Relaxed structures from a DFT study of Hf(OtBu)4 adsorbed on hydroxylated monoclinic ZrO2(-111), with 4.5 bridging OH per nm²

They can include metastable forms and reference structures, such as a clean host or a free molecule. Learned potentials proposed many of the starting structures, and made any amorphous part.

A slab (C16H52HfO108Zr48), relaxed in r2SCAN+rVV10 with the first 60 atoms held:
225
Lattice="14.6517 0 0 -6.0015 12.1076 0 0 0 34" pbc="T T F"
H 1.131 1.659 5
H 8.457 1.659 5
H -1.87 7.713 5
H 5.456 7.713 5
H 4.787 4.628 5.131
H 12.113 4.628 5.131
H 1.786 10.682 5.131
H 9.112 10.682 5.131
O 1.123 2.537 5.399
O 8.449 2.537 5.399
O -1.877 8.591 5.399
O 5.449 8.591 5.399
O -1.787 4.908 5.664
O 5.539 4.908 5.664
O -4.788 10.962 5.664
O 2.538 10.962 5.664
O 6.414 1.026 6.315
O 13.74 1.026 6.315
O 3.413 7.08 6.315
O 10.739 7.08 6.315
O 4.381 2.537 6.561
O 11.707 2.537 6.561
Zr -0.782 3.188 6.647
Zr 6.544 3.188 6.647
O 0.921 4.54 6.63
O 8.247 4.54 6.63
O 1.38 8.591 6.561
O 8.706 8.591 6.561
Zr -3.783 9.241 6.647
Zr 3.543 9.241 6.647
O -2.079 10.593 6.63
O 5.247 10.593 6.63
Zr 4.558 0.379 7.045
Zr 11.884 0.379 7.045
Zr 1.557 6.433 7.045
Zr 8.883 6.433 7.045
Zr 2.424 2.998 7.1
Zr 9.75 2.998 7.1
Zr -0.577 9.052 7.1
Zr 6.749 9.052 7.1
O 2.529 0.853 7.176
O 9.855 0.853 7.176
O -0.472 6.906 7.176
O 6.854 6.906 7.176
Zr 0.635 0.092 7.404
Zr 7.96 0.092 7.404
Zr -2.366 6.146 7.404
Zr 4.96 6.146 7.404
O 3.163 4.921 7.742
O 10.489 4.921 7.742
O 0.162 10.975 7.742
O 7.488 10.975 7.742
O 0.56 2.258 8.026
O 7.886 2.258 8.026
O -2.441 8.312 8.026
O 4.885 8.312 8.026
O -1.381 4.368 8.24
O 5.945 4.368 8.24
O -4.381 10.422 8.24
O 2.944 10.422 8.24
O 4.807 0.691 8.971
O 12.131 0.69 9.014
O 1.788 6.73 8.984
O 9.132 6.73 8.98
O 10.206 2.82 9.332
O 2.851 2.856 9.311
O -0.156 8.865 9.307
O 7.188 8.911 9.318
O 0.365 0.156 9.546
O 7.712 0.156 9.547
O 4.691 6.207 9.531
O -2.624 6.188 9.553
Zr 2.817 5.006 9.841
Zr 10.164 4.97 9.844
Zr -0.182 11.042 9.836
Zr 7.134 11.085 9.897
O 8.237 4.307 10.003
O -2.1 10.357 10.009
O 5.214 10.367 10.029
O 0.889 4.311 10.069
Zr 5.27 8.209 10.127
Zr 0.95 2.157 10.172
Zr 8.284 2.157 10.167
Zr 6.246 4.765 10.236
Zr -2.066 8.202 10.163
Zr -4.088 10.829 10.246
Zr -1.109 4.731 10.295
Zr 3.218 10.806 10.273
O -1.042 2.613 10.446
O 6.29 2.623 10.413
O -4.048 8.683 10.4
O 3.278 8.665 10.414
Zr 4.355 1.943 10.554
Zr 1.342 7.994 10.581
Zr 8.681 7.994 10.556
Zr 11.705 1.89 10.659
O 6.822 6.766 10.843
O 2.486 0.731 10.858
O 9.834 0.702 10.928
O -0.524 6.726 10.931
O 4.323 4.096 11.079
O 11.618 4.059 11.143
O 1.28 10.129 11.054
O 8.646 10.148 11.112
O 5.357 0.21 11.401
O 2.4 6.284 11.419
O 9.751 6.27 11.418
O 12.732 0.195 11.543
O 5.614 8.616 12.143
O 1.228 2.536 12.207
O 8.576 2.548 12.179
O -1.782 8.576 12.177
O 6.635 4.666 12.371
O -3.731 10.743 12.378
O 3.514 10.661 12.418
O 4.019 2.021 12.647
O -0.809 4.609 12.567
O 1.032 8.078 12.688
O 8.332 8.051 12.655
O 11.438 1.983 12.825
Zr 9.494 0.736 13.027
Zr 2.208 0.781 13.024
Zr -0.807 6.829 13.046
Zr 6.577 6.795 12.989
O 7.604 0.05 13.204
O 4.664 6.105 13.178
Zr 5.577 0.521 13.337
Zr 4.777 3.936 13.279
Zr 9.095 9.982 13.294
O 0.309 0.029 13.377
Zr 12.001 3.905 13.436
Zr 9.924 6.549 13.356
Zr 2.651 6.616 13.351
Zr 1.688 9.995 13.377
Zr 12.929 0.462 13.642
O -2.672 6.045 13.551
O 10.014 4.401 13.694
O 2.823 4.454 13.724
Zr 5.007 9.724 13.679
O -0.302 10.473 13.705
O 6.25 2.409 13.783
Zr 7.952 3.745 13.76
Zr 0.834 3.801 13.817
O -4.087 8.441 13.761
Zr -2.364 9.834 13.753
O 7.129 10.419 13.829
O 3.292 8.501 13.899
O 0.779 5.934 14.017
O 5.007 11.821 14.005
O 8.085 5.923 14.136
O -2.255 11.982 14.113
O -0.967 2.493 14.274
O 1.85 2.059 14.679
O 8.965 2.052 14.74
O 5.988 8.003 14.708
O -1.379 8.161 14.754
O 6.016 4.435 14.998
O -4.21 10.409 14.998
H 9.758 2.316 15.224
O 2.429 10.495 15.221
H -1.988 7.63 15.28
H 6.722 8.248 15.278
H 5.994 5.321 15.377
H -4.203 11.287 15.393
H 1.558 1.788 15.568
O 11.971 3.711 15.57
H 2.149 11.331 15.605
H 2.307 6.357 15.833
O 12.673 0.678 15.962
O 0.394 4.078 15.983
H 4.856 10.362 16.013
H 9.971 0.373 16.08
H 11.375 4.208 16.133
H 0.03 6.826 16.092
H 6.665 10.229 16.071
H 2.962 4.728 16.192
Hf -1.017 2.514 16.444
H 3.082 0.651 16.555
C 2.341 5.543 16.56
C 5.768 10.554 16.591
C 0.936 5.057 16.934
C 5.88 12.039 16.947
C 10.495 0.547 17.012
C -0.026 6.234 17
H -5.421 11.102 17.004
O 0.529 1.466 17.149
H -1.047 5.874 17.127
H 10.564 1.618 17.198
H 2.813 5.963 17.449
C 2.869 1.054 17.549
H 3.052 2.13 17.519
H 5.651 9.958 17.498
H 9.913 0.096 17.82
H 0.22 6.884 17.843
H -3.872 10.787 17.78
C -4.812 11.332 17.878
C 1.433 0.747 17.989
O 12.796 3.139 18.103
H 3.577 0.602 18.247
H 1.887 3.657 18.26
C 1.09 4.395 18.298
H 7.479 11.548 18.315
C 6.547 12.101 18.319
H 10.16 3.495 18.414
H 11.691 5.551 18.37
H 12.745 1.015 18.629
H 0.175 3.903 18.616
H -5.325 10.94 18.757
H 1.356 5.15 19.041
H 5.881 11.644 19.055
C 10.698 3.162 19.305
C 12.15 3.633 19.271
C -2.475 5.16 19.268
H -1.453 5.534 19.298
C 1.239 1.157 19.449
H 10.64 2.075 19.358
H 1.511 2.196 19.626
H 0.199 1.014 19.741
H 1.862 0.528 20.089
H 11.642 5.546 20.138
H 10.193 3.575 20.18
C 12.877 3.115 20.514
H -0.728 3.422 20.509
H 12.837 2.026 20.56
H 12.408 3.51 21.417

A slab (H16O104Zr48), relaxed in r2SCAN+rVV10 with the first 60 atoms held:
168
Lattice="14.6517 0 0 -6.0015 12.1076 0 0 0 27" pbc="T T F"
H 1.131 1.659 5
H 8.457 1.659 5
H -1.87 7.713 5
H 5.456 7.713 5
H 4.787 4.628 5.131
H 12.113 4.628 5.131
H 1.786 10.682 5.131
H 9.112 10.682 5.131
O 1.123 2.537 5.399
O 8.449 2.537 5.399
O -1.877 8.591 5.399
O 5.449 8.591 5.399
O -1.787 4.908 5.664
O 5.539 4.908 5.664
O -4.788 10.962 5.664
O 2.538 10.962 5.664
O 6.414 1.026 6.315
O 13.74 1.026 6.315
O 3.413 7.08 6.315
O 10.739 7.08 6.315
O 4.381 2.537 6.561
O 11.707 2.537 6.561
Zr -0.782 3.188 6.647
Zr 6.544 3.188 6.647
O 0.921 4.54 6.63
O 8.247 4.54 6.63
O 1.38 8.591 6.561
O 8.706 8.591 6.561
Zr -3.783 9.241 6.647
Zr 3.543 9.241 6.647
O -2.079 10.593 6.63
O 5.247 10.593 6.63
Zr 4.558 0.379 7.045
Zr 11.884 0.379 7.045
Zr 1.557 6.433 7.045
Zr 8.883 6.433 7.045
Zr 2.424 2.998 7.1
Zr 9.75 2.998 7.1
Zr -0.577 9.052 7.1
Zr 6.749 9.052 7.1
O 2.529 0.853 7.176
O 9.855 0.853 7.176
O -0.472 6.906 7.176
O 6.854 6.906 7.176
Zr 0.635 0.092 7.404
Zr 7.96 0.092 7.404
Zr -2.366 6.146 7.404
Zr 4.96 6.146 7.404
O 3.163 4.921 7.742
O 10.489 4.921 7.742
O 0.162 10.975 7.742
O 7.488 10.975 7.742
O 0.56 2.258 8.026
O 7.886 2.258 8.026
O -2.441 8.312 8.026
O 4.885 8.312 8.026
O -1.381 4.368 8.24
O 5.945 4.368 8.24
O -4.381 10.422 8.24
O 2.944 10.422 8.24
O 4.8 0.673 8.985
O 12.138 0.688 8.991
O 1.791 6.729 8.995
O 9.116 6.741 8.98
O 2.864 2.844 9.306
O 10.18 2.829 9.306
O -0.135 8.878 9.329
O 7.186 8.907 9.319
O 0.368 0.15 9.536
O -2.625 6.207 9.541
O 4.688 6.205 9.546
O 7.699 0.142 9.552
Zr 2.818 4.994 9.846
Zr 10.146 4.993 9.839
Zr -0.171 11.039 9.848
Zr 7.144 11.057 9.853
O 0.888 4.307 10.03
O 8.228 4.309 10.034
O -2.092 10.354 10.024
O 5.22 10.366 10.018
Zr 0.945 2.147 10.124
Zr 8.27 2.155 10.169
Zr -2.06 8.205 10.175
Zr 5.261 8.217 10.17
Zr -1.112 4.752 10.283
Zr 6.234 4.769 10.259
Zr -4.085 10.815 10.252
Zr 3.231 10.811 10.271
O -1.033 2.612 10.45
O 6.274 2.624 10.401
O -4.047 8.685 10.406
O 3.269 8.664 10.423
Zr 4.359 1.934 10.575
Zr 11.674 1.94 10.586
Zr 1.34 7.968 10.609
Zr 8.674 8.001 10.575
O 2.494 0.707 10.862
O 9.828 0.714 10.89
O -0.532 6.742 10.927
O 6.801 6.783 10.884
O 4.31 4.083 11.104
O 11.616 4.08 11.064
O 1.303 10.121 11.129
O 8.64 10.155 11.113
O 5.4 0.201 11.432
O 9.742 6.303 11.408
O 12.732 0.208 11.464
O 2.37 6.236 11.457
O 1.325 2.568 12.125
O 8.514 2.493 12.187
O -1.782 8.575 12.205
O 5.561 8.629 12.197
O 6.606 4.676 12.392
O -3.716 10.727 12.397
O 3.596 10.717 12.403
O -0.81 4.65 12.496
O 4.014 1.992 12.675
O 11.375 2.004 12.698
O 0.991 8.021 12.723
O 8.322 8.078 12.674
Zr 2.273 0.739 13.01
Zr 9.532 0.77 13.033
Zr 6.52 6.842 13.031
Zr -0.811 6.801 13.078
O 7.661 -0.001 13.342
O 0.342 0.053 13.301
Zr 4.768 3.916 13.326
O 4.636 6.073 13.281
Zr 9.085 9.995 13.327
Zr 5.634 0.478 13.376
Zr 12.962 0.536 13.406
Zr 11.985 3.893 13.444
Zr 2.598 6.536 13.401
Zr 9.895 6.554 13.355
Zr 1.753 9.959 13.353
O -2.697 6.042 13.513
Zr 0.752 3.692 13.645
O 9.944 4.418 13.578
O 6.251 2.378 13.782
Zr 7.944 3.754 13.77
O 2.799 4.373 13.786
O 3.251 8.432 13.782
O -4.094 8.454 13.796
Zr -2.355 9.79 13.787
Zr 4.958 9.816 13.79
O -0.224 10.42 13.79
O 7.133 10.486 13.867
O -1.001 2.485 13.961
O 0.723 5.816 14.138
O -2.22 11.941 14.112
O 5.102 11.964 14.102
O 8.05 5.961 14.152
O 1.659 2.025 14.726
O 9.045 2.08 14.747
O -1.379 8.113 14.788
O 5.954 8.103 14.764
O 6.064 4.377 15.023
O -4.23 10.439 15.039
O 3.1 10.419 15.039
H 0.953 1.561 15.189
H 9.854 2.376 15.191
H -1.962 7.585 15.345
H 6.699 8.345 15.322
H 6.059 5.254 15.423
H 3.088 11.293 15.447
O 11.836 3.727 15.451
H -4.175 11.303 15.461
H 11.191 4.278 15.904

The free adsorbate (C16H36HfO4), relaxed in r2SCAN+rVV10:
57
C16H36HfO4
Hf -0.076 0.065 -0.402
C -1.732 -2.867 -2.945
C -2.129 -2.103 -1.687
C -2.084 -3.018 -0.465
C -3.515 -1.484 -1.843
O -1.198 -1.055 -1.501
H -1.729 -2.195 -3.804
H -0.73 -3.283 -2.83
H -2.429 -3.684 -3.144
H -1.077 -3.421 -0.337
H -2.782 -3.851 -0.567
H -2.349 -2.455 0.434
H -3.772 -0.913 -0.949
H -4.274 -2.253 -1.996
H -3.527 -0.807 -2.699
C 2.06 -3.213 0.794
C 2.38 -1.727 0.928
C 3.596 -1.359 0.084
C 2.604 -1.354 2.39
O 1.272 -0.994 0.453
H 2.891 -3.827 1.146
H 1.173 -3.459 1.38
H 1.864 -3.46 -0.251
H 4.483 -1.903 0.414
H 3.411 -1.598 -0.965
H 3.797 -0.289 0.163
H 2.801 -0.284 2.477
H 1.715 -1.59 2.977
H 3.453 -1.899 2.808
C 2.051 3.052 -0.417
C 1.432 2.612 -1.742
C 0.437 3.656 -2.24
C 2.516 2.356 -2.784
O 0.733 1.4 -1.535
H 2.609 3.984 -0.528
H 1.267 3.204 0.328
H 2.735 2.282 -0.051
H -0.347 3.808 -1.495
H -0.028 3.316 -3.166
H 0.93 4.612 -2.426
H 3.084 3.265 -2.991
H 3.204 1.588 -2.426
H 2.065 2.007 -3.714
C -3.229 0.939 2.066
C -1.744 1.269 2.183
C -1.099 0.471 3.312
C -1.539 2.766 2.395
O -1.117 0.909 0.97
H -3.763 1.208 2.979
H -3.668 1.485 1.23
H -3.362 -0.13 1.888
H -1.549 0.719 4.276
H -0.03 0.686 3.36
H -1.226 -0.599 3.134
H -1.96 3.323 1.557
H -0.474 2.992 2.462
H -2.023 3.101 3.315
